Relaxed crystal structures

LaAuAl6 (P4/mmm), relaxed in r2SCAN:
{"group": "P4/mmm", "cell": {"a": 4.397, "c": 8.31}, "sites": [["La", "1a", 0, 0, 0], ["Au", "1b", 0, 0, 0.5], ["Al", "2h", 0.5, 0.5, 0.1517], ["Al", "4i", 0, 0.5, 0.3285]]}

LaAlSi (I41md), relaxed in r2SCAN:
{"group": "I4_1md", "cell": {"a": 4.338, "c": 14.659}, "sites": [["La", "4a", 0, 0, 0], ["Al", "4a", 0, 0, 0.4167], ["Si", "4a", 0, 0, 0.5836]]}

LaNb2Al4 (I4/mmm), relaxed in r2SCAN:
{"group": "I4/mmm", "cell": {"a": 7.046, "c": 5.469}, "sites": [["La", "2a", 0, 0, 0], ["Nb", "4d", 0, 0.5, 0.25], ["Al", "8h", 0.308, 0.308, 0]]}

LaNbMoAl4 (I-4m2), relaxed in r2SCAN:
{"group": "I-4m2", "cell": {"a": 6.953, "c": 5.433}, "sites": [["La", "2a", 0, 0, 0], ["Nb", "2c", 0, 0.5, 0.25], ["Mo", "2d", 0, 0.5, 0.75], ["Al", "8g", 0.3077, 0.3077, 0]]}

YNbMoAl4 (I-4m2), relaxed in r2SCAN:
{"group": "I-4m2", "cell": {"a": 6.808, "c": 5.388}, "sites": [["Y", "2a", 0, 0, 0], ["Nb", "2c", 0, 0.5, 0.25], ["Mo", "2d", 0, 0.5, 0.75], ["Al", "8g", 0.3072, 0.3072, 0]]}

La3ScMo8Al16 (I4/mmm), relaxed in r2SCAN:
{"group": "I4/mmm", "cell": {"a": 9.611, "c": 10.716}, "sites": [["Sc", "2a", 0, 0, 0], ["La", "2b", 0, 0, 0.5], ["La", "4d", 0, 0.5, 0.25], ["Mo", "16m", 0.2496, 0.2496, 0.1254], ["Al", "8i", 0.296, 0, 0], ["Al", "8j", 0.1894, 0.5, 0], ["Al", "16n", 0, 0.1917, 0.2461]]}

LaAlSi (P-6m2), relaxed in r2SCAN:
{"group": "P-6m2", "cell": {"a": 4.242, "c": 4.452}, "sites": [["La", "1a", 0, 0, 0], ["Al", "1d", "1/3", "2/3", 0.5], ["Si", "1f", "2/3", "1/3", 0.5]]}

LaYAl4 (F-43m), relaxed in r2SCAN:
{"group": "F-43m", "cell": {"a": 8.004}, "sites": [["La", "4a", 0, 0, 0], ["Y", "4c", 0.25, 0.25, 0.25], ["Al", "16e", 0.625, 0.625, 0.625]]}

La3ThNb8Al16 (I4/mmm), relaxed in r2SCAN:
{"group": "I4/mmm", "cell": {"a": 9.935, "c": 10.985}, "sites": [["Th", "2a", 0, 0, 0], ["La", "2b", 0, 0, 0.5], ["La", "4d", 0, 0.5, 0.25], ["Nb", "16m", 0.249, 0.249, 0.1247], ["Al", "8i", 0.3086, 0, 0], ["Al", "8j", 0.1926, 0.5, 0], ["Al", "16n", 0, 0.1917, 0.2491]]}

La4PaNb10Al20 (I4/m), relaxed in r2SCAN:
{"group": "I4/m", "cell": {"a": 15.656, "c": 5.489}, "sites": [["Pa", "2a", 0, 0, 0], ["La", "8h", 0.4002, 0.7997, 0], ["Nb", "4d", 0, 0.5, 0.25], ["Nb", "16i", 0.1975, 0.9011, 0.2485], ["Al", "8h", 0.1827, 0.0609, 0], ["Al", "8h", 0.5844, 0.8609, 0], ["Al", "8h", 0.3376, 0.9849, 0], ["Al", "8h", 0.2153, 0.7388, 0], ["Al", "8h", 0.4623, 0.6131, 0]]}

La3ThNb8Al16 (P4/mmm), relaxed in r2SCAN:
{"group": "P4/mmm", "cell": {"a": 9.935, "c": 5.493}, "sites": [["Th", "1a", 0, 0, 0], ["La", "1c", 0.5, 0.5, 0], ["La", "2e", 0, 0.5, 0.5], ["Nb", "8r", 0.2486, 0.2486, 0.2495], ["Al", "4l", 0.3086, 0, 0], ["Al", "4n", 0.1927, 0.5, 0], ["Al", "4m", 0.191, 0, 0.5], ["Al", "4o", 0.3075, 0.5, 0.5]]}

LaRuAl4Si2 (P4/mmm), relaxed in r2SCAN:
{"group": "P4/mmm", "cell": {"a": 4.208, "c": 8.238}, "sites": [["La", "1a", 0, 0, 0], ["Ru", "1b", 0, 0, 0.5], ["Si", "2h", 0.5, 0.5, 0.1415], ["Al", "4i", 0, 0.5, 0.3359]]}
